Relaxed structures from a DFT study of these cases:
- a 2-atom Ru cluster on Si(100)-(2×1), with one F on each dimer atom
- a single Ru adatom on Si(100)-(2×1), with one F on each dimer atom
- a 3-atom Ru cluster on Si(100)-(2×1), with one F on each dimer atom

They can include metastable forms and reference structures, such as a clean host or a free molecule. Learned potentials proposed many of the starting structures, and made any amorphous part.

A slab (F8H16RuSi56), relaxed in r2SCAN+rVV10 with the first 32 atoms held:
81
Lattice="10.8715 0 0 0 10.8715 0 0 0 28.9" pbc="T T F"
H 0.805 0.806 2.004
H 6.239 0.804 2
H 1.912 1.913 2.004
H 7.349 1.915 2
H 3.523 3.524 2.004
H 8.957 3.522 2
H 4.63 4.631 2.004
H 10.067 4.632 2
H 0.803 6.24 2
H 6.241 6.242 2.004
H 7.348 7.349 2.004
H 1.914 7.35 2
H 3.521 8.958 2
H 8.959 8.96 2.004
H 4.631 10.068 2
H 10.066 10.067 2.004
Si 0 0.001 2.927
Si 5.435 0.001 2.927
Si 2.717 2.718 2.927
Si 8.153 2.718 2.927
Si 0 5.436 2.927
Si 5.435 5.436 2.927
Si 2.717 8.154 2.927
Si 8.153 8.154 2.927
Si 4.076 1.36 4.286
Si 9.512 1.36 4.286
Si 1.358 4.077 4.286
Si 6.794 4.077 4.286
Si 4.076 6.795 4.286
Si 9.512 6.795 4.286
Si 1.358 9.513 4.286
Si 6.794 9.513 4.286
Si 8.141 0.017 5.649
Si 5.459 2.692 5.643
Si 10.854 2.731 5.65
Si 2.7 5.445 5.625
Si 8.179 5.412 5.643
Si 5.426 8.171 5.625
Si 0.01 8.152 5.652
Si 2.719 10.861 5.652
Si 4.066 4.069 6.918
Si 6.802 6.805 6.918
Si 1.325 1.345 6.976
Si 1.351 6.772 7.036
Si 4.099 9.52 7.036
Si 9.526 9.546 6.976
Si 6.801 1.353 7.071
Si 9.518 4.07 7.072
Si 5.447 5.424 8.216
Si 2.689 2.737 8.254
Si 8.133 8.182 8.255
Si 2.838 8.033 8.362
Si 0.109 10.762 8.353
Si 5.425 0.003 8.452
Si 8.163 2.708 8.461
Si 10.868 5.446 8.452
Si 4.013 1.447 9.697
Si 1.384 4.024 9.738
Si 6.731 4.14 9.681
Si 4.184 6.687 9.713
Si 9.424 6.858 9.697
Si 1.525 9.346 9.707
Si 6.846 9.487 9.738
Si 9.022 1.849 10.498
Ru 10.81 0.061 10.656
Si 2.323 0.357 10.881
Si 4.944 3.224 10.922
Si 3.215 4.921 10.936
Si 7.647 5.927 10.922
Si 5.95 7.656 10.936
Si 10.513 8.548 10.882
Si 0.297 2.411 11.076
Si 8.459 10.574 11.076
F 2.763 0.164 12.406
F 5.364 2.822 12.413
F 2.852 5.362 12.43
F 8.05 5.507 12.413
F 5.509 8.019 12.431
F 10.703 8.108 12.407
F 0.654 2.748 12.601
F 8.122 10.217 12.601

A slab (F8H16RuSi56), relaxed in r2SCAN+rVV10 with the first 32 atoms held:
81
Lattice="10.8715 0 0 0 10.8715 0 0 0 28.9" pbc="T T F"
H 0.805 0.806 2.004
H 6.239 0.804 2
H 1.912 1.913 2.004
H 7.349 1.915 2
H 3.523 3.524 2.004
H 8.957 3.522 2
H 4.63 4.631 2.004
H 10.067 4.632 2
H 0.803 6.24 2
H 6.241 6.242 2.004
H 7.348 7.349 2.004
H 1.914 7.35 2
H 3.521 8.958 2
H 8.959 8.96 2.004
H 4.631 10.068 2
H 10.066 10.067 2.004
Si 0 0.001 2.927
Si 5.435 0.001 2.927
Si 2.717 2.718 2.927
Si 8.153 2.718 2.927
Si 0 5.436 2.927
Si 5.435 5.436 2.927
Si 2.717 8.154 2.927
Si 8.153 8.154 2.927
Si 4.076 1.36 4.286
Si 9.512 1.36 4.286
Si 1.358 4.077 4.286
Si 6.794 4.077 4.286
Si 4.076 6.795 4.286
Si 9.512 6.795 4.286
Si 1.358 9.513 4.286
Si 6.794 9.513 4.286
Si 8.144 0.011 5.645
Si 5.452 2.708 5.641
Si 10.854 2.729 5.641
Si 8.162 5.425 5.646
Si 2.711 5.452 5.644
Si 0.034 8.132 5.641
Si 5.4 8.176 5.64
Si 2.724 10.856 5.644
Si 1.346 1.35 6.948
Si 4.088 4.086 6.948
Si 6.781 6.813 6.924
Si 9.525 9.495 6.924
Si 6.803 1.375 7.056
Si 9.503 4.062 7.056
Si 1.393 6.809 7.073
Si 4.041 9.5 7.073
Si 8.153 8.154 8.212
Si 2.717 2.718 8.255
Si 5.444 5.463 8.273
Si 10.862 10.846 8.273
Si 5.35 0.065 8.416
Si 0.084 5.371 8.416
Si 8.153 2.718 8.475
Si 2.717 8.154 8.534
Si 9.396 6.561 9.607
Si 6.909 9.746 9.608
Si 9.574 1.294 9.727
Si 3.977 1.426 9.748
Si 1.458 4.01 9.749
Si 6.732 4.143 9.727
Si 4.208 6.768 9.79
Si 1.227 9.54 9.79
Ru 8.153 8.154 10.616
Si 2.178 0.49 10.949
Si 0.498 2.222 10.937
Si 4.936 3.215 10.937
Si 3.257 4.946 10.949
Si 7.746 5.747 11.115
Si 8.56 10.561 11.114
Si 5.992 7.49 11.194
Si 10.315 8.818 11.195
F 2.594 0.113 12.448
F 0.086 2.616 12.432
F 5.349 2.82 12.432
F 2.84 5.323 12.448
F 8.074 0.354 12.483
F 8.231 5.083 12.483
F 5.348 7.788 12.623
F 0.087 8.522 12.623

A slab (F8H16RuSi56), relaxed in PBEsol with the first 32 atoms held:
81
Lattice="10.8715 0 0 0 10.8715 0 0 0 28.9" pbc="T T F"
H 0.805 0.806 2.004
H 6.239 0.804 2
H 1.912 1.913 2.004
H 7.349 1.915 2
H 3.523 3.524 2.004
H 8.957 3.522 2
H 4.63 4.631 2.004
H 10.067 4.632 2
H 0.803 6.24 2
H 6.241 6.242 2.004
H 7.348 7.349 2.004
H 1.914 7.35 2
H 3.521 8.958 2
H 8.959 8.96 2.004
H 4.631 10.068 2
H 10.066 10.067 2.004
Si 0 0.001 2.927
Si 5.435 0.001 2.927
Si 2.717 2.718 2.927
Si 8.153 2.718 2.927
Si 0 5.436 2.927
Si 5.435 5.436 2.927
Si 2.717 8.154 2.927
Si 8.153 8.154 2.927
Si 4.076 1.36 4.286
Si 9.512 1.36 4.286
Si 1.358 4.077 4.286
Si 6.794 4.077 4.286
Si 4.076 6.795 4.286
Si 9.512 6.795 4.286
Si 1.358 9.513 4.286
Si 6.794 9.513 4.286
Si 8.143 0.013 5.642
Si 5.453 2.707 5.638
Si 10.853 2.73 5.639
Si 8.163 5.424 5.643
Si 2.711 5.451 5.64
Si 0.034 8.131 5.636
Si 5.4 8.177 5.636
Si 2.723 10.857 5.639
Si 1.345 1.35 6.943
Si 4.089 4.087 6.944
Si 6.78 6.811 6.916
Si 9.526 9.497 6.916
Si 6.806 1.376 7.052
Si 9.5 4.061 7.052
Si 1.396 6.81 7.063
Si 4.038 9.498 7.062
Si 2.717 2.718 8.248
Si 8.153 8.154 8.199
Si 5.443 5.464 8.268
Si 10.863 10.845 8.268
Si 5.343 0.069 8.4
Si 0.091 5.368 8.4
Si 8.153 2.718 8.471
Si 2.717 8.154 8.521
Si 9.396 6.553 9.585
Si 6.909 9.755 9.586
Si 9.569 1.287 9.717
Si 3.977 1.426 9.739
Si 1.458 4.01 9.739
Si 6.737 4.15 9.717
Si 4.208 6.777 9.776
Si 1.226 9.531 9.776
Ru 8.153 8.154 10.597
Si 2.174 0.486 10.93
Si 0.499 2.216 10.919
Si 4.936 3.221 10.919
Si 3.261 4.951 10.93
Si 7.745 5.76 11.105
Si 8.56 10.549 11.104
Si 5.988 7.505 11.172
Si 10.318 8.804 11.172
F 2.594 0.112 12.439
F 0.093 2.61 12.426
F 5.341 2.827 12.426
F 2.84 5.324 12.439
F 8.081 0.336 12.489
F 8.225 5.101 12.489
F 5.35 7.801 12.614
F 0.085 8.509 12.614

A slab (F8H16RuSi56), relaxed in rev-vdW-DF2 with the first 32 atoms held:
81
Lattice="10.8715 0 0 0 10.8715 0 0 0 28.9" pbc="T T F"
H 0.805 0.806 2.004
H 6.239 0.804 2
H 1.912 1.913 2.004
H 7.349 1.915 2
H 3.523 3.524 2.004
H 8.957 3.522 2
H 4.63 4.631 2.004
H 10.067 4.632 2
H 0.803 6.24 2
H 6.241 6.242 2.004
H 7.348 7.349 2.004
H 1.914 7.35 2
H 3.521 8.958 2
H 8.959 8.96 2.004
H 4.631 10.068 2
H 10.066 10.067 2.004
Si 0 0.001 2.927
Si 5.435 0.001 2.927
Si 2.717 2.718 2.927
Si 8.153 2.718 2.927
Si 0 5.436 2.927
Si 5.435 5.436 2.927
Si 2.717 8.154 2.927
Si 8.153 8.154 2.927
Si 4.076 1.36 4.286
Si 9.512 1.36 4.286
Si 1.358 4.077 4.286
Si 6.794 4.077 4.286
Si 4.076 6.795 4.286
Si 9.512 6.795 4.286
Si 1.358 9.513 4.286
Si 6.794 9.513 4.286
Si 8.144 0.011 5.656
Si 5.451 2.709 5.651
Si 10.854 2.728 5.651
Si 8.162 5.426 5.656
Si 2.712 5.451 5.653
Si 0.032 8.133 5.65
Si 5.402 8.175 5.65
Si 2.722 10.857 5.653
Si 6.78 6.812 6.946
Si 9.526 9.496 6.946
Si 1.345 1.35 6.969
Si 4.089 4.087 6.97
Si 6.804 1.376 7.073
Si 9.502 4.061 7.073
Si 1.396 6.811 7.087
Si 4.038 9.498 7.087
Si 8.153 8.154 8.242
Si 2.717 2.719 8.284
Si 5.443 5.464 8.306
Si 10.863 10.845 8.306
Si 5.345 0.067 8.435
Si 0.089 5.37 8.436
Si 8.153 2.718 8.502
Si 2.717 8.154 8.56
Si 9.398 6.553 9.641
Si 6.907 9.755 9.642
Si 9.572 1.295 9.766
Si 3.977 1.424 9.786
Si 1.457 4.013 9.786
Si 6.734 4.142 9.766
Si 4.207 6.775 9.83
Si 1.227 9.534 9.83
Ru 8.153 8.154 10.666
Si 2.179 0.485 10.998
Si 0.495 2.226 10.987
Si 4.939 3.211 10.986
Si 3.255 4.952 10.998
Si 7.748 5.744 11.166
Si 5.984 7.502 11.247
Si 10.322 8.807 11.248
Si 8.557 10.565 11.165
F 2.614 0.098 12.507
F 8.057 0.368 12.544
F 0.075 2.633 12.493
F 5.359 2.804 12.493
F 8.248 5.069 12.544
F 2.82 5.338 12.507
F 5.328 7.804 12.688
F 0.106 8.506 12.688

A slab (F8H16Ru2Si56), relaxed in r2SCAN+rVV10 with the first 32 atoms held:
82
Lattice="10.8715 0 0 0 10.8715 0 0 0 28.9" pbc="T T F"
H 0.805 0.806 2.004
H 6.239 0.804 2
H 1.912 1.913 2.004
H 7.349 1.915 2
H 3.523 3.524 2.004
H 8.957 3.522 2
H 4.63 4.631 2.004
H 10.067 4.632 2
H 0.803 6.24 2
H 6.241 6.242 2.004
H 7.348 7.349 2.004
H 1.914 7.35 2
H 3.521 8.958 2
H 8.959 8.96 2.004
H 4.631 10.068 2
H 10.066 10.067 2.004
Si 0 0.001 2.927
Si 5.435 0.001 2.927
Si 2.717 2.718 2.927
Si 8.153 2.718 2.927
Si 0 5.436 2.927
Si 5.435 5.436 2.927
Si 2.717 8.154 2.927
Si 8.153 8.154 2.927
Si 4.076 1.36 4.286
Si 9.512 1.36 4.286
Si 1.358 4.077 4.286
Si 6.794 4.077 4.286
Si 4.076 6.795 4.286
Si 9.512 6.795 4.286
Si 1.358 9.513 4.286
Si 6.794 9.513 4.286
Si 8.163 0.006 5.639
Si 5.45 2.7 5.643
Si 2.711 5.426 5.639
Si 8.146 5.443 5.644
Si 0.018 8.139 5.643
Si 5.425 8.164 5.648
Si 2.745 10.844 5.648
Si 10.836 2.754 5.652
Si 1.355 1.362 6.904
Si 6.818 1.359 7.028
Si 4.072 4.056 6.961
Si 1.359 6.772 7.029
Si 6.785 6.804 6.978
Si 9.533 9.517 6.961
Si 9.471 4.118 7.068
Si 4.095 9.494 7.08
Si 0.02 0.045 8.254
Si 2.673 2.697 8.254
Si 5.406 5.431 8.295
Si 8.158 8.182 8.295
Si 2.772 8.038 8.428
Si 5.552 10.817 8.427
Si 8.05 2.813 8.452
Si 10.775 5.539 8.451
Si 9.364 1.301 9.588
Si 4.187 1.369 9.63
Si 1.418 4.227 9.586
Si 1.347 9.402 9.63
Si 6.625 4.14 9.817
Si 4.11 6.657 9.812
Si 9.449 6.963 9.817
Si 6.933 9.479 9.811
Ru 0.21 0.322 10.762
Ru 2.4 2.512 10.762
Si 2.632 0.087 10.89
Si 7.628 5.959 10.97
Si 5.915 7.674 10.971
Si 4.842 3.14 11.077
Si 3.06 4.934 11.082
Si 10.448 8.746 11.076
Si 8.657 10.528 11.082
F 3.34 10.252 12.143
Si 0.833 1.888 12.271
F 8.03 0.067 12.492
F 5.408 2.808 12.533
F 2.646 5.562 12.491
F 8.027 5.562 12.47
F 5.545 8.044 12.482
F 10.782 8.182 12.532
F 0.28 2.443 13.64

A slab (F8H16Ru2Si56), relaxed in r2SCAN+rVV10 with the first 32 atoms held:
82
Lattice="10.8715 0 0 0 10.8715 0 0 0 28.9" pbc="T T F"
H 0.805 0.806 2.004
H 6.239 0.804 2
H 1.912 1.913 2.004
H 7.349 1.915 2
H 3.523 3.524 2.004
H 8.957 3.522 2
H 4.63 4.631 2.004
H 10.067 4.632 2
H 0.803 6.24 2
H 6.241 6.242 2.004
H 7.348 7.349 2.004
H 1.914 7.35 2
H 3.521 8.958 2
H 8.959 8.96 2.004
H 4.631 10.068 2
H 10.066 10.067 2.004
Si 0 0.001 2.927
Si 5.435 0.001 2.927
Si 2.717 2.718 2.927
Si 8.153 2.718 2.927
Si 0 5.436 2.927
Si 5.435 5.436 2.927
Si 2.717 8.154 2.927
Si 8.153 8.154 2.927
Si 4.076 1.36 4.286
Si 9.512 1.36 4.286
Si 1.358 4.077 4.286
Si 6.794 4.077 4.286
Si 4.076 6.795 4.286
Si 9.512 6.795 4.286
Si 1.358 9.513 4.286
Si 6.794 9.513 4.286
Si 8.137 0.014 5.643
Si 5.433 2.711 5.638
Si 10.857 2.731 5.635
Si 8.163 5.443 5.649
Si 0.027 8.115 5.64
Si 5.433 8.167 5.647
Si 2.732 10.859 5.65
Si 2.701 5.447 5.65
Si 1.341 1.356 6.942
Si 9.515 9.485 6.912
Si 6.764 1.361 7.036
Si 4.057 4.068 6.96
Si 9.538 4.105 7.029
Si 6.81 6.824 6.981
Si 1.357 6.773 7.083
Si 4.099 9.518 7.051
Si 10.846 10.844 8.225
Si 2.679 2.707 8.293
Si 5.409 5.463 8.27
Si 8.19 8.197 8.323
Si 8.077 2.826 8.364
Si 2.772 8.131 8.431
Si 0.012 5.394 8.489
Si 5.462 10.854 8.468
Si 9.205 1.155 9.483
Si 3.995 1.373 9.709
Si 6.71 4.164 9.727
Si 9.485 6.827 9.734
Si 1.397 9.546 9.668
Si 1.375 3.949 9.81
Si 4.15 6.758 9.776
Si 6.975 9.574 9.807
Ru 10.746 0.099 10.759
Si 4.921 3.187 10.899
Si 7.656 5.954 10.938
Si 5.983 7.721 10.946
Si 3.215 4.918 10.954
Ru 7.878 0.348 11.115
Si 2.35 0.439 11.101
Si 10.714 8.316 11.074
Si 0.681 2.192 11.28
F 0.767 7.53 12.13
Si 9.319 9.877 12.203
F 5.378 2.73 12.376
F 8.035 5.547 12.441
F 2.881 5.264 12.479
F 5.598 8.057 12.467
F 2.985 10.754 12.463
F 0.443 2.899 12.693
F 9.109 9.544 13.743

A slab (F8H16Ru2Si56), relaxed in r2SCAN+rVV10 with the first 32 atoms held:
82
Lattice="10.8715 0 0 0 10.8715 0 0 0 28.9" pbc="T T F"
H 0.805 0.806 2.004
H 6.239 0.804 2
H 1.912 1.913 2.004
H 7.349 1.915 2
H 3.523 3.524 2.004
H 8.957 3.522 2
H 4.63 4.631 2.004
H 10.067 4.632 2
H 0.803 6.24 2
H 6.241 6.242 2.004
H 7.348 7.349 2.004
H 1.914 7.35 2
H 3.521 8.958 2
H 8.959 8.96 2.004
H 4.631 10.068 2
H 10.066 10.067 2.004
Si 0 0.001 2.927
Si 5.435 0.001 2.927
Si 2.717 2.718 2.927
Si 8.153 2.718 2.927
Si 0 5.436 2.927
Si 5.435 5.436 2.927
Si 2.717 8.154 2.927
Si 8.153 8.154 2.927
Si 4.076 1.36 4.286
Si 9.512 1.36 4.286
Si 1.358 4.077 4.286
Si 6.794 4.077 4.286
Si 4.076 6.795 4.286
Si 9.512 6.795 4.286
Si 1.358 9.513 4.286
Si 6.794 9.513 4.286
Si 8.114 0.025 5.648
Si 5.436 2.707 5.647
Si 10.859 2.728 5.635
Si 2.698 5.447 5.644
Si 0.014 8.139 5.645
Si 5.448 8.162 5.639
Si 2.74 10.852 5.647
Si 8.164 5.439 5.653
Si 1.354 1.353 6.935
Si 9.485 9.505 6.922
Si 4.058 4.071 6.957
Si 9.525 4.086 7.032
Si 6.817 6.825 6.988
Si 4.136 9.524 7.037
Si 6.747 1.353 7.072
Si 1.356 6.785 7.063
Si 10.832 0 8.221
Si 2.694 2.695 8.286
Si 5.433 5.439 8.272
Si 8.175 8.217 8.345
Si 8.108 2.764 8.395
Si 2.859 8.091 8.386
Si 0 5.409 8.455
Si 5.44 10.849 8.522
Si 1.293 9.38 9.447
Si 9.421 1.339 9.694
Si 1.381 3.982 9.747
Si 6.712 4.118 9.731
Si 9.441 6.791 9.721
Si 3.923 1.345 9.764
Si 4.179 6.732 9.782
Si 6.995 9.606 9.859
Ru 0.03 10.748 10.783
Si 4.903 3.163 10.896
Si 3.208 4.906 10.948
Si 7.634 5.917 10.944
Si 10.811 8.219 10.943
Si 5.996 7.717 10.954
Si 0.367 2.321 11.09
Ru 8.01 0.327 11.189
Si 2.162 0.67 11.229
F 0.851 7.409 11.992
Si 9.383 9.776 12.191
F 5.37 2.731 12.378
F 8.028 5.53 12.449
F 10.707 2.977 12.453
F 2.863 5.237 12.474
F 5.589 8.034 12.475
F 2.87 0.357 12.628
F 9.134 9.083 13.598

A slab (F8H16Ru2Si56), relaxed in r2SCAN+rVV10 with the first 32 atoms held:
82
Lattice="10.8715 0 0 0 10.8715 0 0 0 28.9" pbc="T T F"
H 0.805 0.806 2.004
H 6.239 0.804 2
H 1.912 1.913 2.004
H 7.349 1.915 2
H 3.523 3.524 2.004
H 8.957 3.522 2
H 4.63 4.631 2.004
H 10.067 4.632 2
H 0.803 6.24 2
H 6.241 6.242 2.004
H 7.348 7.349 2.004
H 1.914 7.35 2
H 3.521 8.958 2
H 8.959 8.96 2.004
H 4.631 10.068 2
H 10.066 10.067 2.004
Si 0 0.001 2.927
Si 5.435 0.001 2.927
Si 2.717 2.718 2.927
Si 8.153 2.718 2.927
Si 0 5.436 2.927
Si 5.435 5.436 2.927
Si 2.717 8.154 2.927
Si 8.153 8.154 2.927
Si 4.076 1.36 4.286
Si 9.512 1.36 4.286
Si 1.358 4.077 4.286
Si 6.794 4.077 4.286
Si 4.076 6.795 4.286
Si 9.512 6.795 4.286
Si 1.358 9.513 4.286
Si 6.794 9.513 4.286
Si 0.023 2.72 5.625
Si 2.683 5.451 5.623
Si 5.42 8.188 5.623
Si 8.152 10.849 5.624
Si 5.455 2.709 5.66
Si 8.162 5.417 5.659
Si 0.017 8.147 5.664
Si 2.724 10.854 5.664
Si 4.053 4.115 6.944
Si 6.756 6.818 6.944
Si 6.793 1.283 7.017
Si 1.355 1.361 6.987
Si 9.588 4.079 7.017
Si 9.51 9.516 6.987
Si 1.36 6.774 7.066
Si 4.097 9.512 7.066
Si 5.115 5.756 8.249
Si 8.238 2.634 8.267
Si 2.785 2.692 8.292
Si 8.179 8.086 8.292
Si 10.771 0.1 8.351
Si 2.68 8.191 8.429
Si 0.058 5.389 8.48
Si 5.482 10.813 8.48
Si 6.7 4.171 8.913
Si 1.262 9.61 9.71
Si 4.134 1.405 9.756
Si 1.5 3.983 9.765
Si 9.466 6.737 9.756
Si 6.888 9.371 9.765
Si 9.499 1.372 10.02
Si 3.818 7.053 10.18
Ru 7.743 3.128 10.624
Ru 5.543 5.328 10.564
Si 2.297 0.474 10.953
Si 0.605 2.208 11.045
Si 10.398 8.574 10.953
Si 8.663 10.266 11.045
Si 5.398 2.973 11.068
Si 3.207 4.976 11.061
Si 7.898 5.473 11.068
Si 5.895 7.664 11.06
F 2.693 0.001 12.43
F -0.001 8.178 12.43
F 5.073 2.526 12.576
F 0.317 2.639 12.561
F 2.764 4.87 12.591
F 8.345 5.798 12.576
F 6.003 8.105 12.591
F 8.232 10.554 12.561

A slab (F8H16Ru2Si56), relaxed in r2SCAN+rVV10 with the first 32 atoms held:
82
Lattice="10.8715 0 0 0 10.8715 0 0 0 28.9" pbc="T T F"
H 0.805 0.806 2.004
H 6.239 0.804 2
H 1.912 1.913 2.004
H 7.349 1.915 2
H 3.523 3.524 2.004
H 8.957 3.522 2
H 4.63 4.631 2.004
H 10.067 4.632 2
H 0.803 6.24 2
H 6.241 6.242 2.004
H 7.348 7.349 2.004
H 1.914 7.35 2
H 3.521 8.958 2
H 8.959 8.96 2.004
H 4.631 10.068 2
H 10.066 10.067 2.004
Si 0 0.001 2.927
Si 5.435 0.001 2.927
Si 2.717 2.718 2.927
Si 8.153 2.718 2.927
Si 0 5.436 2.927
Si 5.435 5.436 2.927
Si 2.717 8.154 2.927
Si 8.153 8.154 2.927
Si 4.076 1.36 4.286
Si 9.512 1.36 4.286
Si 1.358 4.077 4.286
Si 6.794 4.077 4.286
Si 4.076 6.795 4.286
Si 9.512 6.795 4.286
Si 1.358 9.513 4.286
Si 6.794 9.513 4.286
Si 8.16 0.008 5.638
Si 5.449 2.7 5.641
Si 2.709 5.429 5.638
Si 8.147 5.442 5.641
Si 0.017 8.14 5.641
Si 5.425 8.164 5.644
Si 2.745 10.844 5.648
Si 10.835 2.755 5.652
Si 1.354 1.363 6.908
Si 6.817 1.361 7.033
Si 4.072 4.059 6.958
Si 1.357 6.773 7.033
Si 6.785 6.804 6.975
Si 9.53 9.517 6.959
Si 9.47 4.12 7.068
Si 4.099 9.491 7.077
Si 0.021 0.037 8.252
Si 2.68 2.696 8.252
Si 5.407 5.431 8.291
Si 8.158 8.181 8.292
Si 2.781 8.035 8.425
Si 5.556 10.809 8.425
Si 8.048 2.818 8.452
Si 10.771 5.541 8.453
Si 9.36 1.302 9.588
Si 4.186 1.362 9.619
Si 1.416 4.229 9.587
Si 1.35 9.399 9.618
Si 6.618 4.144 9.821
Si 4.115 6.651 9.815
Si 9.443 6.969 9.823
Si 6.939 9.473 9.816
Ru 0.201 0.303 10.76
Ru 2.416 2.519 10.761
Si 2.635 0.082 10.881
Si 7.627 5.959 10.977
Si 5.917 7.672 10.979
Si 4.838 3.132 11.083
Si 3.064 4.926 11.099
Si 10.456 8.749 11.082
Si 8.664 10.526 11.098
F 3.361 10.226 12.111
Si 0.897 1.822 12.295
F 8.021 0.08 12.497
F 5.42 2.786 12.529
F 2.637 5.57 12.497
F 8.031 5.555 12.474
F 5.54 8.048 12.487
F 10.805 8.169 12.528
F 0.363 2.356 13.682

A slab (F8H16Ru2Si56), relaxed in PBEsol with the first 32 atoms held:
82
Lattice="10.8715 0 0 0 10.8715 0 0 0 28.9" pbc="T T F"
H 0.805 0.806 2.004
H 6.239 0.804 2
H 1.912 1.913 2.004
H 7.349 1.915 2
H 3.523 3.524 2.004
H 8.957 3.522 2
H 4.63 4.631 2.004
H 10.067 4.632 2
H 0.803 6.24 2
H 6.241 6.242 2.004
H 7.348 7.349 2.004
H 1.914 7.35 2
H 3.521 8.958 2
H 8.959 8.96 2.004
H 4.631 10.068 2
H 10.066 10.067 2.004
Si 0 0.001 2.927
Si 5.435 0.001 2.927
Si 2.717 2.718 2.927
Si 8.153 2.718 2.927
Si 0 5.436 2.927
Si 5.435 5.436 2.927
Si 2.717 8.154 2.927
Si 8.153 8.154 2.927
Si 4.076 1.36 4.286
Si 9.512 1.36 4.286
Si 1.358 4.077 4.286
Si 6.794 4.077 4.286
Si 4.076 6.795 4.286
Si 9.512 6.795 4.286
Si 1.358 9.513 4.286
Si 6.794 9.513 4.286
Si 0.026 2.717 5.618
Si 2.688 5.446 5.62
Si 5.426 8.183 5.62
Si 8.155 10.845 5.617
Si 5.458 2.707 5.657
Si 8.165 5.413 5.657
Si 0.02 8.147 5.663
Si 2.724 10.851 5.663
Si 4.064 4.117 6.944
Si 6.755 6.807 6.944
Si 6.787 1.273 7.002
Si 1.352 1.357 6.983
Si 9.598 4.085 7.002
Si 9.514 9.52 6.983
Si 1.365 6.769 7.059
Si 4.102 9.507 7.059
Si 8.231 2.641 8.227
Si 5.037 5.834 8.232
Si 2.784 2.691 8.28
Si 8.181 8.088 8.28
Si 10.747 0.124 8.355
Si 2.687 8.184 8.416
Si 0.061 5.39 8.472
Si 5.481 10.81 8.472
Si 6.667 4.205 8.806
Si 4.13 1.406 9.739
Si 9.466 6.742 9.739
Si 1.258 9.613 9.683
Si 1.5 3.981 9.752
Si 6.89 9.371 9.752
Si 9.472 1.399 10.027
Si 3.813 7.059 10.195
Ru 7.722 3.15 10.539
Ru 5.545 5.326 10.517
Si 2.29 0.474 10.926
Si 10.398 8.582 10.926
Si 0.603 2.205 11.027
Si 5.392 2.986 11.027
Si 3.233 4.942 11.04
Si 7.886 5.48 11.027
Si 5.929 7.638 11.04
Si 8.666 10.269 11.027
F 2.686 0 12.412
F 0 8.185 12.413
F 5.119 2.528 12.552
F 0.339 2.628 12.559
F 2.79 4.841 12.58
F 8.344 5.752 12.552
F 6.031 8.082 12.58
F 8.243 10.532 12.559

A slab (F8H16Ru2Si56), relaxed in rev-vdW-DF2 with the first 32 atoms held:
82
Lattice="10.8715 0 0 0 10.8715 0 0 0 28.9" pbc="T T F"
H 0.805 0.806 2.004
H 6.239 0.804 2
H 1.912 1.913 2.004
H 7.349 1.915 2
H 3.523 3.524 2.004
H 8.957 3.522 2
H 4.63 4.631 2.004
H 10.067 4.632 2
H 0.803 6.24 2
H 6.241 6.242 2.004
H 7.348 7.349 2.004
H 1.914 7.35 2
H 3.521 8.958 2
H 8.959 8.96 2.004
H 4.631 10.068 2
H 10.066 10.067 2.004
Si 0 0.001 2.927
Si 5.435 0.001 2.927
Si 2.717 2.718 2.927
Si 8.153 2.718 2.927
Si 0 5.436 2.927
Si 5.435 5.436 2.927
Si 2.717 8.154 2.927
Si 8.153 8.154 2.927
Si 4.076 1.36 4.286
Si 9.512 1.36 4.286
Si 1.358 4.077 4.286
Si 6.794 4.077 4.286
Si 4.076 6.795 4.286
Si 9.512 6.795 4.286
Si 1.358 9.513 4.286
Si 6.794 9.513 4.286
Si 0.025 2.718 5.632
Si 2.687 5.446 5.633
Si 5.425 8.184 5.633
Si 8.153 10.846 5.631
Si 5.454 2.712 5.671
Si 8.159 5.418 5.67
Si 0.02 8.146 5.676
Si 2.725 10.851 5.675
Si 6.789 1.279 7.025
Si 1.356 1.361 7.006
Si 4.06 4.122 6.975
Si 9.592 4.083 7.025
Si 6.75 6.811 6.975
Si 9.511 9.515 7.006
Si 1.366 6.77 7.083
Si 4.101 9.505 7.083
Si 8.236 2.635 8.271
Si 2.785 2.693 8.32
Si 5.06 5.812 8.298
Si 8.179 8.087 8.32
Si 10.764 0.107 8.379
Si 0.057 5.388 8.502
Si 2.701 8.17 8.457
Si 5.483 10.814 8.502
Si 6.677 4.194 8.892
Si 1.267 9.604 9.728
Si 4.135 1.402 9.788
Si 1.492 3.981 9.799
Si 9.469 6.737 9.789
Si 6.891 9.379 9.799
Si 9.491 1.38 10.059
Si 3.772 7.1 10.329
Ru 7.735 3.136 10.624
Ru 5.535 5.336 10.609
Si 2.3 0.462 10.991
Si 10.41 8.571 10.992
Si 0.603 2.203 11.092
Si 5.398 2.965 11.108
Si 3.2 4.965 11.11
Si 7.906 5.473 11.108
Si 5.907 7.671 11.111
Si 8.668 10.269 11.092
F 0.033 8.162 12.476
F 2.709 10.839 12.475
F 5.09 2.504 12.632
F 0.312 2.639 12.622
F 8.368 5.781 12.632
F 8.232 10.559 12.622
F 2.763 4.808 12.655
F 6.064 8.109 12.656
